Relaxed surfaces of BaPrCuS3 (Cmcm)

Miller indices refer to the conventional cell with roughly a = 4.1 Å, b = 13.4 Å, c = 10.5 Å. A slab's termination, or an adsorbate's site, needn't be the most stable one. Unless it was free, the lattice is the bulk crystal's, which may come from another functional.

A (130) slab (8 Ba, 8 Cu, 8 Pr and 24 S atoms), relaxed in r2SCAN+rVV10:
48
Lattice="9.1083 0 0 0 10.6215 0 0 0 27.3008" pbc="T T F"
Cu 5.167 2.655 8.399
S 2.884 2.655 8.488
Ba 8.856 2.655 8.503
S 6.334 0.768 8.748
S 6.334 4.542 8.748
Pr 3.672 0.051 9.244
Pr 3.672 5.259 9.244
S 0.896 6.006 9.352
S 0.896 9.926 9.352
S 4.284 7.966 9.634
Cu 1.981 7.966 9.728
Ba 7.498 7.966 9.668
Cu 2.564 2.655 10.893
Ba 6.203 2.655 11.447
S 0.211 2.655 11.521
S 3.585 0.78 11.882
S 3.585 4.531 11.882
Pr 0.818 5.348 12.138
Pr 0.818 10.584 12.138
S 7.198 6.109 12.389
S 7.198 9.824 12.389
S 1.469 7.966 12.843
Ba 4.616 7.966 12.781
Cu 8.244 7.966 13.33
Cu 8.87 2.655 13.971
Ba 3.389 2.655 14.52
S 6.537 2.655 14.458
S 0.807 0.798 14.912
S 0.807 4.513 14.912
Pr 7.188 0.038 15.163
Pr 7.188 5.273 15.163
S 4.42 6.091 15.419
S 4.42 9.842 15.419
S 7.794 7.966 15.78
Ba 1.803 7.966 15.853
Cu 5.442 7.966 16.408
Ba 0.507 2.655 17.633
Cu 6.025 2.655 17.572
S 3.721 2.655 17.667
S 7.11 0.695 17.949
S 7.11 4.615 17.949
Pr 4.333 5.362 18.057
Pr 4.333 10.57 18.057
S 1.672 6.079 18.552
S 1.672 9.853 18.552
S 5.122 7.966 18.813
Ba 8.257 7.966 18.798
Cu 2.839 7.966 18.902

A (011) slab (6 Ba, 6 Cu, 6 Pr and 18 S atoms), relaxed in r2SCAN+rVV10:
36
Lattice="4.0938 0 0 0 17.1416 0 0 0 28.8504" pbc="T T F"
Cu 0 16.964 8.255
S 2.047 0.928 8.526
S 0 14.645 8.658
S 2.047 5.292 9.718
Pr 2.047 15.752 10.139
Ba 0 2.652 10.185
Pr 0 7.196 10.248
S 2.047 9.206 10.246
Ba 0 11.647 10.453
S 2.047 13.468 11.827
Cu 2.047 5.234 12.022
S 0 16.784 12.013
S 2.047 3.006 12.693
Cu 0 14.542 12.657
S 0 6.355 12.849
S 0 10.616 13.833
Pr 0 3.979 14.425
Pr 2.047 12.549 14.425
Ba 2.047 16.92 14.361
Ba 2.047 8.179 14.489
S 0 14.483 15.017
S 0 1.602 16.001
S 2.047 4.951 16.158
Cu 0 10.557 16.193
Cu 2.047 2.723 16.828
S 0 8.315 16.837
S 2.047 11.63 17.023
Ba 0 13.452 18.398
Pr 0 0.761 18.603
S 2.047 15.893 18.604
Ba 0 5.306 18.665
Pr 2.047 9.347 18.711
S 2.047 2.665 19.133
S 0 10.454 20.192
S 2.047 7.029 20.325
Cu 0 8.135 20.595

A (131) slab (8 Ba, 8 Cu, 8 Pr and 24 S atoms), relaxed in r2SCAN+rVV10 with the first 19 atoms held:
48
Lattice="9.1083 0 0 2.7599 11.0435 0 0 0 26.8972" pbc="T T F"
Pr 3.588 8.56 11.25
Ba 6.134 0.262 11.304
S 9.961 7.735 11.3
S 0.158 0.238 11.388
Cu 1.884 5.674 11.691
S 3.564 1.95 12.226
Pr 0.829 2.624 12.704
S 7.202 3.299 13.181
Cu 11.642 10.619 13.716
S 1.499 5.011 14.019
Ba 4.631 4.987 14.104
S 3.564 8.557 14.107
S 7.202 6.907 14.208
Pr 9.937 7.732 14.158
Ba 6.134 10.478 14.212
S 9.266 10.454 14.296
Cu 8.232 4.846 14.599
S 0.804 1.122 15.134
Pr 7.177 1.797 15.612
S 9.071 10.206 8.13
S 6.971 6.652 8.199
Ba 9.984 7.188 8.344
S 2.856 1.072 8.417
Cu 5.131 1.061 8.356
S 3.642 8.573 8.369
Pr 6.389 9.362 8.403
Ba 8.846 1.087 8.501
Cu 4.9 6.766 9.059
S 6.317 2.732 9.256
Pr 3.675 3.333 9.878
S 10.05 4.15 10.131
Cu 2.528 0.42 10.751
S 4.249 5.819 11.04
Ba 7.416 5.675 11.121
S 6.326 9.414 11.144
S 4.425 2.466 16.065
Cu 8.892 9.742 16.688
S 7.883 4.208 16.887
Pr 7.14 6.899 16.945
Cu 5.634 4.156 17.01
S 9.885 7.677 16.976
S 6.513 9.623 17.114
Ba 1.845 4.063 17.161
S 4.466 6.035 17.175
Ba 3.313 9.817 17.382
S 7.09 0.333 17.998
Pr 4.349 0.891 18.341
S 1.855 1.54 18.892

A (132) slab (8 Ba, 8 Cu, 8 Pr and 24 S atoms), relaxed in r2SCAN+rVV10:
48
Lattice="9.1083 0 0 -3.5885 12.2223 0 0 0 27.6892" pbc="T T F"
S 3.196 3.784 7.926
S 6.871 5.025 9.11
Cu 4.597 5.081 9.101
Ba 0.912 5.445 9.156
S 3.554 7.074 9.771
S -0.11 8.509 9.839
Pr 3.253 1.997 9.865
Pr 6.333 7.58 9.912
Ba 2.542 10.018 10.48
Cu -1.277 10.326 10.457
S 0.688 2.314 10.62
S 5.591 10.293 10.642
S -0.027 11.836 11.546
S 4.143 3.525 11.899
Ba 7.306 3.802 11.894
Cu 1.812 3.373 12.353
S 0.817 5.491 12.426
Pr 0.785 0.099 12.465
Pr 3.549 6.218 12.479
S 6.313 7.002 12.611
Cu 5.291 9.141 12.748
Ba -0.204 8.853 13.135
S 7.18 0.705 13.191
S 2.945 8.873 13.285
S 1.472 2.108 14.405
S -2.763 10.276 14.498
Ba 4.622 2.129 14.554
Cu 8.235 1.84 14.941
S 7.212 3.979 15.078
Pr 0.868 4.763 15.211
Pr 3.632 10.882 15.224
S 3.6 5.49 15.264
Cu 2.605 7.609 15.336
Ba 6.22 7.179 15.795
S 0.274 7.456 15.79
S 0.856 11.368 16.144
S 7.934 0.689 17.047
S 3.729 8.667 17.069
Cu 5.694 0.655 17.232
Ba 1.875 0.963 17.209
S 4.527 2.473 17.85
Pr 7.193 3.402 17.777
Pr 1.164 8.984 17.824
S 0.863 3.907 17.918
Ba 3.505 5.536 18.533
Cu -0.179 5.901 18.588
S 6.654 5.957 18.579
S 1.221 7.197 19.763
